Relaxed surfaces of RuPtSn2 (P-3m1)

Miller indices refer to the conventional cell with roughly a = 4.1 Å, c = 5.5 Å. A slab's termination, or an adsorbate's site, needn't be the most stable one. Unless it was free, the lattice is the bulk crystal's, which may come from another functional.

A (10-11) slab (10 Pt, 10 Ru and 20 Sn atoms), relaxed in r2SCAN with the first 22 atoms held:
40
Lattice="6.9564 0 0 -2.2811 7.6334 0 0 0 29.1788" pbc="T T F"
Sn 2.409 0.72 11.419
Sn 1.269 4.537 11.419
Pt 0.057 2.096 11.638
Pt -1.084 5.912 11.638
Sn 4.66 3.471 11.856
Sn 3.52 7.288 11.856
Ru 2.394 2.794 13.114
Ru 1.254 6.611 13.114
Sn 0.128 2.117 14.371
Sn -1.013 5.934 14.371
Pt 4.732 3.493 14.589
Pt 3.591 7.31 14.589
Sn 3.52 1.052 14.808
Sn 2.379 4.869 14.808
Ru 1.254 0.375 16.065
Ru 0.113 4.191 16.065
Sn 4.803 3.514 17.322
Sn 3.663 7.331 17.322
Pt 3.591 1.073 17.541
Pt 2.451 4.89 17.541
Sn 1.239 2.449 17.76
Sn 0.098 6.266 17.76
Sn 3.548 3.085 8.238
Sn 2.426 7.011 8.435
Pt 2.427 0.693 8.726
Pt 1.381 4.594 8.671
Sn -0.938 5.671 8.699
Sn 0.089 2.383 8.789
Ru 4.646 7.607 9.596
Ru 4.742 1.62 10.028
Ru 3.712 5.058 10.012
Ru 5.862 1.548 19.151
Ru 4.611 5.744 19.167
Ru 3.678 3.195 19.582
Sn 3.559 0.785 20.39
Pt 1.221 2.475 20.453
Sn 2.304 5.131 20.48
Pt -0.014 6.209 20.508
Sn -1.059 3.791 20.744
Sn 0.1 0.084 20.941

A (10-11) slab (5 Pt, 5 Ru and 10 Sn atoms), relaxed in r2SCAN with the first 8 atoms held:
20
Lattice="3.9835 0 0 1.9917 6.6652 0 0 0 27.9217" pbc="T T F"
Ru 3.983 1.308 11.856
Sn 1.992 5.608 13.114
Pt 3.983 3.748 13.332
Sn 1.992 1.888 13.551
Ru 3.983 6.188 14.808
Sn 3.983 3.823 16.065
Pt 1.992 1.963 16.284
Sn 3.983 0.103 16.503
Sn 3.983 2.348 7.402
Pt 1.992 0.584 7.48
Sn 1.992 5.498 7.633
Ru 1.992 3.172 8.812
Sn 1.992 0.725 10.166
Pt 1.992 5.531 10.393
Sn 3.983 3.671 10.6
Ru 1.992 4.388 17.783
Sn 1.992 2.045 19.03
Pt 3.983 0.264 19.166
Sn 3.983 5.184 19.412
Ru 3.983 2.857 20.407
